Relaxed structures from a DFT study of a free-standing 0.59 nm thick (001) film of NbAs (I41md); 4 atomic layers, unlike faces with the top one Nb-terminated, with 8.3 N atoms/nm² adsorbed in an ordered layer on the top face

They can include metastable forms, forms that only their symmetry keeps from distorting, and reference structures, such as a clean host or a free molecule. Many lattices were held, and may come from another functional.

A film (2 As, 1 N and 2 Nb atoms), relaxed in PBEsol:
5
Lattice="3.4692 0 0 0 3.4692 0 0 0 18.9" pbc="T T F"
As 1.751 0.352 7.656
Nb 0.017 2.086 8.593
As 1.751 2.086 10.505
Nb 0.017 0.352 11.666
N 0.017 2.086 12.618

A film (2 As, 1 N and 2 Nb atoms), relaxed in r2SCAN:
5
Lattice="3.4692 0 0 0 3.4692 0 0 0 18.9" pbc="T T F"
As 1.751 0.352 7.579
Nb 0.017 2.086 8.563
As 1.751 2.086 10.493
Nb 0.017 0.352 11.72
N 0.017 2.086 12.682

A film (2 As, 1 N and 2 Nb atoms), relaxed in PBEsol:
5
Lattice="3.4692 0 0 0 3.4692 0 0 0 18.9" pbc="T T F"
As 1.752 2.554 7.491
Nb 0.017 0.811 8.601
As 1.752 2.367 10.109
Nb 0.017 0.627 11.523
N 1.752 0.898 12.369

A film (2 As, 1 N and 2 Nb atoms), relaxed in r2SCAN:
5
Lattice="3.4692 0 0 0 3.4692 0 0 0 18.9" pbc="T T F"
As 1.752 2.552 7.45
Nb 0.017 0.819 8.588
As 1.752 2.385 10.073
Nb 0.017 0.629 11.561
N 1.752 0.872 12.42
